Relaxed crystal structures

Sc3CdN (Pm-3m), relaxed in r2SCAN:
{"group": "Pm-3m", "cell": {"a": 4.454}, "sites": [["Sc", "3c", 0, 0.5, 0.5], ["Cd", "1a", 0, 0, 0], ["N", "1b", 0.5, 0.5, 0.5]]}

Sc3WN (Pm-3m), relaxed in r2SCAN:
{"group": "Pm-3m", "cell": {"a": 4.382}, "sites": [["Sc", "3c", 0, 0.5, 0.5], ["W", "1a", 0, 0, 0], ["N", "1b", 0.5, 0.5, 0.5]]}

Sc3RuN (Pm-3m), relaxed in r2SCAN:
{"group": "Pm-3m", "cell": {"a": 4.332}, "sites": [["Sc", "3c", 0, 0.5, 0.5], ["Ru", "1a", 0, 0, 0], ["N", "1b", 0.5, 0.5, 0.5]]}

Sc3BiN (Pm-3m), relaxed in r2SCAN:
{"group": "Pm-3m", "cell": {"a": 4.487}, "sites": [["Sc", "3c", 0, 0.5, 0.5], ["Bi", "1a", 0, 0, 0], ["N", "1b", 0.5, 0.5, 0.5]]}

Sc3InB (Pm-3m), no spin, relaxed in r2SCAN:
{"group": "Pm-3m", "cell": {"a": 4.681}, "sites": [["Sc", "3c", 0, 0.5, 0.5], ["In", "1a", 0, 0, 0], ["B", "1b", 0.5, 0.5, 0.5]]}

Sc3GeB (Pm-3m), relaxed in r2SCAN:
{"group": "Pm-3m", "cell": {"a": 4.563}, "sites": [["Sc", "3c", 0, 0.5, 0.5], ["Ge", "1a", 0, 0, 0], ["B", "1b", 0.5, 0.5, 0.5]]}

Sc3GeB (P4/mbm), relaxed in r2SCAN:
{"group": "P4/mbm", "cell": {"a": 6.426, "c": 4.615}, "sites": [["Sc", "2b", 0, 0, 0.5], ["Sc", "4g", 0.2017, 0.7017, 0], ["Ge", "2c", 0, 0.5, 0.5], ["B", "2a", 0, 0, 0]]}
